Relaxed structures: I41/amd Sn(100) on R-3m CuRhO2(01-12)

1 cell of Sn(100) on 1 of CuRhO2(01-12), with [001] along [2-1-10]; the film is strained by +2.1% and −3.6% in the plane and +0.5% along its normal. The learned potential PET-MAD placed the film on the substrate, for up to three pairs of terminations. DFT then relaxed up to 6 Å on each side of the interface, with the rest of the substrate held and the rest of the film rigid, and the same atoms of each slab alone.

The interface (Cu9O18Rh9Sn8), relaxed in r2SCAN+rVV10:
44
Lattice="3.0719 0 0 0 5.9614 0 0 0 46.08" pbc="T T F"
O 3.068 1.341 7.027
Rh 1.532 2.519 7.499
Cu 3.068 5.627 7.687
O 3.068 3.828 8.019
O 1.537 2.162 9.462
Cu 1.539 0.379 9.924
Rh 3.071 3.388 10.015
O 1.535 4.618 10.561
O 0 2.958 12.023
Cu 0 1.212 12.567
Rh 1.536 4.193 12.567
O 0 5.429 13.111
O 1.536 3.749 14.563
Cu 1.536 2.004 15.107
Rh 0 4.985 15.107
O 1.536 0.259 15.651
O 0 4.541 17.103
Cu 0 2.796 17.647
Rh 1.536 5.776 17.647
O 0 1.05 18.191
O 1.536 5.332 19.643
Rh 0 0.606 20.187
Cu 1.536 3.587 20.187
O 1.536 1.841 20.731
O 0 0.163 22.183
Rh 1.536 1.398 22.727
Cu 0 4.378 22.727
O 0 2.633 23.271
O 1.546 0.936 24.716
Cu 1.548 5.145 25.249
Rh 0.012 2.178 25.264
O 1.549 3.41 25.791
O 0.029 1.625 27.216
Cu 0.032 5.767 27.503
Rh 1.567 2.801 27.902
O 0.034 4.105 28.341
Sn 1.578 1.715 30.266
Sn 3.068 4.84 30.401
Sn 1.322 1.898 33.24
Sn 0.694 4.892 33.419
Sn 2.275 1.965 36.29
Sn 2.626 4.947 36.288
Sn 0.946 1.972 39.069
Sn 0.841 4.957 39.074

The strained slab of I41/amd Sn(100) alone (Sn8), relaxed in r2SCAN+rVV10:
8
Lattice="3.0719 0 0 0 5.9614 0 0 0 21.6" pbc="T T F"
Sn 2.606 1.971 6.53
Sn 2.617 4.952 6.529
Sn 1.184 1.969 9.27
Sn 0.96 4.95 9.27
Sn 2.444 1.962 12.288
Sn 2.795 4.944 12.286
Sn 1.116 1.969 15.067
Sn 1.011 4.954 15.072
